Relaxed structures from a DFT study of SiI2CH2CHCH2 adsorbed on Si-terminated MnP-type RhSi(011) (axes b < a < c)

They can include metastable forms and reference structures, such as a clean host or a free molecule. Learned potentials proposed many of the starting structures, and made any amorphous part.

A slab (C3H5I2Rh48Si49), relaxed in rev-vdW-DF2 with the first 48 atoms held:
107
Lattice="13.2151 0 0 -5.5688 11.9845 0 0 0 25" pbc="T T F"
Si 12.645 1.027 6
Si 5.431 1.414 6
Si 7.949 4.023 6
Si 0.735 4.41 6
Si 3.253 7.019 6
Si 9.255 7.406 6
Si -1.443 10.016 6
Si 4.559 10.403 6
Rh 10.353 0.718 6.726
Rh 1.421 2.201 6.726
Rh 5.657 3.714 6.726
Rh 9.94 5.197 6.726
Rh 0.961 6.71 6.726
Rh 5.244 8.194 6.726
Rh -3.735 9.707 6.726
Rh 0.548 11.19 6.726
Rh 3.475 0.243 6.992
Rh 7.711 1.756 6.992
Rh -1.221 3.239 6.992
Rh 3.015 4.752 6.992
Rh 7.298 6.235 6.992
Rh -1.681 7.748 6.992
Rh 2.602 9.231 6.992
Rh 6.838 10.744 6.992
Si 3.701 2.543 7.718
Si 9.702 2.93 7.718
Si -0.995 5.539 7.718
Si 5.006 5.926 7.718
Si 7.524 8.535 7.718
Si 0.31 8.922 7.718
Si 2.828 11.531 7.718
Si -4.386 11.918 7.718
Si 0.161 2.173 8.795
Si 6.162 2.559 8.795
Si 8.68 5.169 8.795
Si 1.466 5.556 8.795
Si 3.984 8.165 8.795
Si -3.23 8.552 8.795
Si -0.712 11.161 8.795
Si 5.289 11.548 8.795
Rh 6.848 0.35 9.521
Rh 11.084 1.863 9.521
Rh 2.152 3.346 9.521
Rh 6.388 4.859 9.521
Rh -2.544 6.343 9.521
Rh 1.692 7.856 9.521
Rh 5.975 9.339 9.521
Rh -3.004 10.852 9.521
Rh 4.217 1.387 9.729
Rh 8.445 2.919 9.735
Rh 8.056 7.385 9.719
Rh -0.953 8.915 9.728
Rh 3.354 10.379 9.726
Rh 7.568 11.909 9.736
Rh -0.459 4.423 9.788
Rh 3.762 5.936 9.754
Si 4.459 3.687 10.439
Si 9.122 0.703 10.476
Si 1.932 1.067 10.491
Si 10.45 4.077 10.499
Si -0.274 6.717 10.484
Si 5.785 7.095 10.463
Si 8.24 9.693 10.494
Si 1.06 10.069 10.475
Si 0.89 3.399 11.647
Si 2.215 6.809 11.591
Si 5.588 0.454 11.671
Si 11.693 0.77 11.668
Si 7.009 3.77 11.659
Si 9.433 6.428 11.673
Si 4.764 9.395 11.688
Si -2.421 9.748 11.676
Rh 7.692 1.565 12.249
Rh 2.936 4.549 12.196
Rh 7.101 6.159 12.209
Rh -1.655 7.524 12.23
Rh 2.413 9.139 12.238
Rh 3.283 0.139 12.272
Rh -1.392 3.157 12.297
Rh 6.818 10.537 12.261
Rh 0.699 1.142 12.49
Rh 4.969 2.63 12.482
Rh 9.226 4.154 12.512
Rh 4.383 7.068 12.452
Rh 8.802 8.584 12.487
Rh -0.19 10.134 12.453
Rh 4.13 11.604 12.485
Rh 0.384 5.625 12.664
Si 9.922 1.922 13.046
Si 5.264 4.913 13.008
Si 1.823 11.303 13.024
Si -1.978 5.327 13.106
Si -4.187 10.891 13.079
Si 2.687 2.308 13.171
Si 0.482 7.996 13.298
Si 6.483 8.28 13.282
Si 2.227 5.43 14.209
C 4.174 7.658 14.552
H 3.536 8.552 14.562
C 5.593 8.024 14.98
C 3.463 6.505 15.262
H 6.106 7.177 15.466
H 4.203 5.741 15.567
H 5.633 8.898 15.651
I 2.037 3.235 15.768
I 0.267 8.371 15.806
H 2.946 6.852 16.176

A slab (C3H5I2Rh48Si49), relaxed in rev-vdW-DF2 with the first 48 atoms held:
107
Lattice="13.2151 0 0 -5.5688 11.9845 0 0 0 25" pbc="T T F"
Si 12.645 1.027 6
Si 5.431 1.414 6
Si 7.949 4.023 6
Si 0.735 4.41 6
Si 3.253 7.019 6
Si 9.255 7.406 6
Si -1.443 10.016 6
Si 4.559 10.403 6
Rh 10.353 0.718 6.726
Rh 1.421 2.201 6.726
Rh 5.657 3.714 6.726
Rh 9.94 5.197 6.726
Rh 0.961 6.71 6.726
Rh 5.244 8.194 6.726
Rh -3.735 9.707 6.726
Rh 0.548 11.19 6.726
Rh 3.475 0.243 6.992
Rh 7.711 1.756 6.992
Rh -1.221 3.239 6.992
Rh 3.015 4.752 6.992
Rh 7.298 6.235 6.992
Rh -1.681 7.748 6.992
Rh 2.602 9.231 6.992
Rh 6.838 10.744 6.992
Si 3.701 2.543 7.718
Si 9.702 2.93 7.718
Si -0.995 5.539 7.718
Si 5.006 5.926 7.718
Si 7.524 8.535 7.718
Si 0.31 8.922 7.718
Si 2.828 11.531 7.718
Si -4.386 11.918 7.718
Si 0.161 2.173 8.795
Si 6.162 2.559 8.795
Si 8.68 5.169 8.795
Si 1.466 5.556 8.795
Si 3.984 8.165 8.795
Si -3.23 8.552 8.795
Si -0.712 11.161 8.795
Si 5.289 11.548 8.795
Rh 6.848 0.35 9.521
Rh 11.084 1.863 9.521
Rh 2.152 3.346 9.521
Rh 6.388 4.859 9.521
Rh -2.544 6.343 9.521
Rh 1.692 7.856 9.521
Rh 5.975 9.339 9.521
Rh -3.004 10.852 9.521
Rh 8.443 2.916 9.741
Rh -0.473 4.388 9.73
Rh 3.746 5.913 9.725
Rh 8.047 7.393 9.745
Rh -0.949 8.908 9.734
Rh 3.341 10.389 9.741
Rh 4.233 1.407 9.776
Rh 7.593 11.941 9.788
Si 9.123 0.705 10.495
Si 1.943 1.122 10.482
Si 4.43 3.715 10.495
Si 10.451 4.08 10.482
Si -0.264 6.693 10.472
Si 5.75 7.073 10.486
Si 8.239 9.698 10.475
Si 1.033 10.061 10.52
Si 5.648 0.439 11.591
Si 2.319 6.775 11.642
Si -2.374 9.765 11.628
Si 11.67 0.776 11.655
Si 0.961 3.435 11.662
Si 7.013 3.805 11.651
Si 9.439 6.444 11.664
Si 4.724 9.445 11.66
Rh -1.372 3.152 12.249
Rh 3.025 4.574 12.248
Rh 3.353 0.131 12.313
Rh 7.711 1.586 12.284
Rh 7.134 6.155 12.284
Rh -1.666 7.574 12.253
Rh 2.419 9.153 12.276
Rh 6.806 10.544 12.276
Rh 0.645 1.136 12.518
Rh 5.019 2.594 12.526
Rh 9.244 4.154 12.51
Rh 0.323 5.616 12.495
Rh 4.53 7.154 12.5
Rh 8.839 8.626 12.485
Rh 4.135 11.63 12.527
Rh -0.165 10.193 12.655
Si 5.217 4.947 13.043
Si -1.975 5.336 13.031
Si 0.564 7.913 13.025
Si 6.519 8.327 13.049
Si -4.2 10.918 13.005
Si 9.946 1.949 13.068
Si 1.876 11.308 13.065
Si 2.709 2.393 13.237
Si 3.97 0.013 14.531
C 0.631 1.923 14.576
H 0.076 2.868 14.586
C 2.058 2.078 15.042
H 0.052 1.12 15.056
I 5.932 1.679 15.139
C 2.66 0.814 15.672
H 2.22 2.964 15.677
H 1.883 0.043 15.831
I -1.048 9.838 15.753
H 3.114 1.023 16.652

A slab (C3H5I2Rh48Si49), relaxed in rev-vdW-DF2 with the first 48 atoms held:
107
Lattice="13.2151 0 0 -5.5688 11.9845 0 0 0 25" pbc="T T F"
Si 12.645 1.027 6
Si 5.431 1.414 6
Si 7.949 4.023 6
Si 0.735 4.41 6
Si 3.253 7.019 6
Si 9.255 7.406 6
Si -1.443 10.016 6
Si 4.559 10.403 6
Rh 10.353 0.718 6.726
Rh 1.421 2.201 6.726
Rh 5.657 3.714 6.726
Rh 9.94 5.197 6.726
Rh 0.961 6.71 6.726
Rh 5.244 8.194 6.726
Rh -3.735 9.707 6.726
Rh 0.548 11.19 6.726
Rh 3.475 0.243 6.992
Rh 7.711 1.756 6.992
Rh -1.221 3.239 6.992
Rh 3.015 4.752 6.992
Rh 7.298 6.235 6.992
Rh -1.681 7.748 6.992
Rh 2.602 9.231 6.992
Rh 6.838 10.744 6.992
Si 3.701 2.543 7.718
Si 9.702 2.93 7.718
Si -0.995 5.539 7.718
Si 5.006 5.926 7.718
Si 7.524 8.535 7.718
Si 0.31 8.922 7.718
Si 2.828 11.531 7.718
Si -4.386 11.918 7.718
Si 0.161 2.173 8.795
Si 6.162 2.559 8.795
Si 8.68 5.169 8.795
Si 1.466 5.556 8.795
Si 3.984 8.165 8.795
Si -3.23 8.552 8.795
Si -0.712 11.161 8.795
Si 5.289 11.548 8.795
Rh 6.848 0.35 9.521
Rh 11.084 1.863 9.521
Rh 2.152 3.346 9.521
Rh 6.388 4.859 9.521
Rh -2.544 6.343 9.521
Rh 1.692 7.856 9.521
Rh 5.975 9.339 9.521
Rh -3.004 10.852 9.521
Rh 4.247 1.415 9.75
Rh 8.437 2.919 9.718
Rh -0.474 4.385 9.729
Rh 3.746 5.928 9.707
Rh 8.042 7.385 9.734
Rh -0.95 8.914 9.73
Rh 3.351 10.383 9.737
Rh 7.593 11.944 9.791
Si 4.438 3.728 10.44
Si 9.119 0.709 10.478
Si 1.97 1.076 10.513
Si 10.441 4.077 10.477
Si -0.267 6.698 10.472
Si 5.752 7.066 10.494
Si 8.251 9.696 10.481
Si 1.065 10.057 10.486
Si 5.613 0.393 11.642
Si 11.664 0.761 11.674
Si 0.924 3.428 11.661
Si 6.959 3.778 11.673
Si 9.42 6.438 11.663
Si 2.313 6.785 11.656
Si 4.725 9.427 11.68
Si -2.402 9.775 11.659
Rh 7.695 1.578 12.221
Rh -1.399 3.14 12.249
Rh 3.027 4.564 12.165
Rh -1.684 7.555 12.249
Rh 3.287 0.134 12.286
Rh 7.119 6.13 12.266
Rh 2.423 9.144 12.287
Rh 6.819 10.535 12.267
Rh 4.964 2.504 12.514
Rh 9.218 4.15 12.491
Rh 0.321 5.611 12.482
Rh 4.529 7.127 12.506
Rh 8.826 8.607 12.49
Rh -0.176 10.127 12.48
Rh 4.107 11.604 12.496
Rh 0.644 1.134 12.558
Si 9.896 1.932 13.04
Si -1.988 5.321 13.018
Si 2.67 2.392 13.145
Si 5.203 4.897 13.149
Si 0.543 7.915 13.054
Si 6.523 8.299 13.054
Si -4.149 10.904 13.058
Si 1.812 11.325 13.136
C 0.878 1.757 14.729
Si 4.968 1.902 14.756
H 0.054 2.467 14.846
C 2.234 2.349 15.013
H 0.665 0.787 15.192
H 2.183 3.372 15.413
H 3.161 0.442 15.548
C 3.323 1.523 15.702
I 6.566 0.086 15.792
I 5.719 4.166 15.919
H 3.398 1.716 16.784

A slab (C3H5I2Rh48Si49), relaxed in rev-vdW-DF2 with the first 48 atoms held:
107
Lattice="13.2151 0 0 -5.5688 11.9845 0 0 0 25" pbc="T T F"
Si 12.645 1.027 6
Si 5.431 1.414 6
Si 7.949 4.023 6
Si 0.735 4.41 6
Si 3.253 7.019 6
Si 9.255 7.406 6
Si -1.443 10.016 6
Si 4.559 10.403 6
Rh 10.353 0.718 6.726
Rh 1.421 2.201 6.726
Rh 5.657 3.714 6.726
Rh 9.94 5.197 6.726
Rh 0.961 6.71 6.726
Rh 5.244 8.194 6.726
Rh -3.735 9.707 6.726
Rh 0.548 11.19 6.726
Rh 3.475 0.243 6.992
Rh 7.711 1.756 6.992
Rh -1.221 3.239 6.992
Rh 3.015 4.752 6.992
Rh 7.298 6.235 6.992
Rh -1.681 7.748 6.992
Rh 2.602 9.231 6.992
Rh 6.838 10.744 6.992
Si 3.701 2.543 7.718
Si 9.702 2.93 7.718
Si -0.995 5.539 7.718
Si 5.006 5.926 7.718
Si 7.524 8.535 7.718
Si 0.31 8.922 7.718
Si 2.828 11.531 7.718
Si -4.386 11.918 7.718
Si 0.161 2.173 8.795
Si 6.162 2.559 8.795
Si 8.68 5.169 8.795
Si 1.466 5.556 8.795
Si 3.984 8.165 8.795
Si -3.23 8.552 8.795
Si -0.712 11.161 8.795
Si 5.289 11.548 8.795
Rh 6.848 0.35 9.521
Rh 11.084 1.863 9.521
Rh 2.152 3.346 9.521
Rh 6.388 4.859 9.521
Rh -2.544 6.343 9.521
Rh 1.692 7.856 9.521
Rh 5.975 9.339 9.521
Rh -3.004 10.852 9.521
Rh 4.223 1.399 9.728
Rh 8.439 2.927 9.739
Rh -0.48 4.379 9.716
Rh 3.721 5.886 9.711
Rh 8.065 7.392 9.678
Rh -0.946 8.908 9.74
Rh 3.36 10.389 9.73
Rh 7.567 11.899 9.747
Si 5.779 7.085 10.353
Si 9.124 0.712 10.482
Si 1.93 1.082 10.471
Si 4.464 3.696 10.499
Si 10.448 4.079 10.471
Si -0.254 6.654 10.529
Si 8.229 9.683 10.532
Si 1.058 10.082 10.466
Si 0.914 3.478 11.649
Si 9.441 6.475 11.635
Si 2.233 6.794 11.6
Si 5.6 0.518 11.675
Si 11.717 0.762 11.675
Si 6.965 3.831 11.742
Si -2.417 9.746 11.674
Si 4.816 9.434 11.754
Rh 7.134 6.158 12.058
Rh 3.3 0.15 12.23
Rh 4.465 7.137 12.219
Rh -1.636 7.54 12.249
Rh 2.444 9.17 12.241
Rh 7.704 1.61 12.265
Rh -1.363 3.188 12.25
Rh 2.975 4.591 12.284
Rh 6.835 10.543 12.327
Rh 0.724 1.176 12.479
Rh 5.015 2.701 12.542
Rh 9.239 4.173 12.492
Rh 8.806 8.593 12.532
Rh -0.17 10.182 12.473
Rh 4.138 11.638 12.506
Rh 0.421 5.685 12.843
Si 9.944 1.96 13.031
Si -1.988 5.346 13.026
Si 1.832 11.355 13.005
Si 2.734 2.297 13.131
Si 0.543 8.035 13.073
Si -4.162 10.913 13.092
Si 5.291 5.144 13.295
Si 6.463 8.074 13.35
Si 2.364 5.171 14.448
H 3.352 7.296 14.976
C 5.132 6.023 15.061
C 5.981 7.348 15.108
C 3.631 6.289 15.349
H 6.948 7.153 15.602
H 5.458 8.103 15.719
I 2.605 2.811 15.787
H 5.515 5.331 15.83
I 0.201 5.775 15.875
H 3.42 6.277 16.431

A slab (C3H5I2Rh48Si49), relaxed in rev-vdW-DF2 with the first 48 atoms held:
107
Lattice="13.2151 0 0 -5.5688 11.9845 0 0 0 25" pbc="T T F"
Si 12.645 1.027 6
Si 5.431 1.414 6
Si 7.949 4.023 6
Si 0.735 4.41 6
Si 3.253 7.019 6
Si 9.255 7.406 6
Si -1.443 10.016 6
Si 4.559 10.403 6
Rh 10.353 0.718 6.726
Rh 1.421 2.201 6.726
Rh 5.657 3.714 6.726
Rh 9.94 5.197 6.726
Rh 0.961 6.71 6.726
Rh 5.244 8.194 6.726
Rh -3.735 9.707 6.726
Rh 0.548 11.19 6.726
Rh 3.475 0.243 6.992
Rh 7.711 1.756 6.992
Rh -1.221 3.239 6.992
Rh 3.015 4.752 6.992
Rh 7.298 6.235 6.992
Rh -1.681 7.748 6.992
Rh 2.602 9.231 6.992
Rh 6.838 10.744 6.992
Si 3.701 2.543 7.718
Si 9.702 2.93 7.718
Si -0.995 5.539 7.718
Si 5.006 5.926 7.718
Si 7.524 8.535 7.718
Si 0.31 8.922 7.718
Si 2.828 11.531 7.718
Si -4.386 11.918 7.718
Si 0.161 2.173 8.795
Si 6.162 2.559 8.795
Si 8.68 5.169 8.795
Si 1.466 5.556 8.795
Si 3.984 8.165 8.795
Si -3.23 8.552 8.795
Si -0.712 11.161 8.795
Si 5.289 11.548 8.795
Rh 6.848 0.35 9.521
Rh 11.084 1.863 9.521
Rh 2.152 3.346 9.521
Rh 6.388 4.859 9.521
Rh -2.544 6.343 9.521
Rh 1.692 7.856 9.521
Rh 5.975 9.339 9.521
Rh -3.004 10.852 9.521
Rh 4.229 1.398 9.731
Rh 8.436 2.926 9.706
Rh -0.474 4.392 9.738
Rh 8.049 7.391 9.739
Rh -0.952 8.907 9.731
Rh 7.564 11.909 9.736
Rh 3.767 5.938 9.776
Rh 3.351 10.399 9.771
Si 9.124 0.745 10.474
Si 1.934 1.083 10.468
Si 4.429 3.703 10.484
Si 10.443 4.069 10.501
Si -0.276 6.697 10.484
Si 5.77 7.07 10.479
Si 8.259 9.698 10.484
Si 1.043 10.091 10.477
Si 2.292 6.767 11.648
Si 4.75 9.417 11.571
Si 5.655 0.432 11.674
Si 11.63 0.813 11.682
Si 0.901 3.449 11.665
Si 7.006 3.765 11.656
Si 9.424 6.418 11.684
Si -2.379 9.759 11.663
Rh 3.323 0.156 12.232
Rh 7.745 1.562 12.202
Rh 6.828 10.55 12.249
Rh -1.396 3.144 12.26
Rh 3.018 4.571 12.273
Rh 7.097 6.159 12.264
Rh -1.702 7.539 12.266
Rh 2.461 9.093 12.37
Rh 0.7 1.147 12.473
Rh 5.014 2.614 12.492
Rh 9.212 4.118 12.506
Rh 0.306 5.62 12.497
Rh 8.837 8.619 12.502
Rh -0.153 10.121 12.469
Rh 4.128 11.481 12.482
Rh 4.511 7.204 12.659
Si 2.701 2.323 13.024
Si -4.143 10.933 13.011
Si 5.235 4.912 13.063
Si -2.008 5.29 13.074
Si 0.505 7.912 13.076
Si 6.571 8.326 13.074
Si 1.8 11.379 13.237
Si 9.906 1.893 13.312
Si 3.722 8.822 14.301
H 6.045 11.492 14.394
C 4.951 11.551 14.503
C 10.157 0.971 14.987
C 4.464 10.319 15.268
H 9.182 0.984 15.504
H 10.919 1.417 15.649
I 0.804 11.522 15.578
H 5.248 9.934 15.948
H 3.601 10.585 15.905
I 2.779 7.374 16.132
